Computed properties of Cs2Zn3N2Se (P6/mmm)

Cs2Zn3N2Se was modelled from Cs2Zn3N2S (P6/mmm; itself a randomly generated crystal) by replacing S by Se.

Method
PBE: plane-wave DFT (Quantum ESPRESSO), gave the structure
MACE-MPA-0: machine-learned potential, relaxed for itself

Computing times, on virtual CPUs of a shared server
Method | k-points | One run
PBE (Quantum ESPRESSO) | 5×5×4 | 3.3 min on 6 CPUs
MACE-MPA-0 | n/a | under 1 s on 1 CPU
One run is the wall time to compute the 8-atom cell from scratch, at fixed geometry with those k-points, plus any analysis of its bands, orbitals and charges, which differs between methods.

A machine-learned potential finds that this structure, once disturbed, distorts and gains at least 126 meV per atom.

Structure
data_Cs2Zn3N2Se
_symmetry_space_group_name_H-M 'P6/mmm'
_symmetry_Int_Tables_number 191
_cell_length_a 6.335
_cell_length_b 6.335
_cell_length_c 7.115
_cell_angle_alpha 90
_cell_angle_beta 90
_cell_angle_gamma 120
loop_
_atom_site_label
_atom_site_fract_x
_atom_site_fract_y
_atom_site_fract_z
N1 0.3333 0.6667 0
Se1 0 0 0.5
Zn1 0 0.5 0
Cs1 0.3333 0.6667 0.5

Properties
Property | Method and value
Band gap (eV) | PBE gives 0.33
Formation energy (eV/atom) | PBE gives −0.175, MACE-MPA-0 gives −0.142
Volume per atom (Å³) | PBE gives 30.91, MACE-MPA-0 gives 29.88

In PBE the gap is direct; the valence edge is mainly Se p; the conduction edge is mainly Zn s and N s.

Stability
At 0 K, MACE-MPA-0 finds it unstable against strain.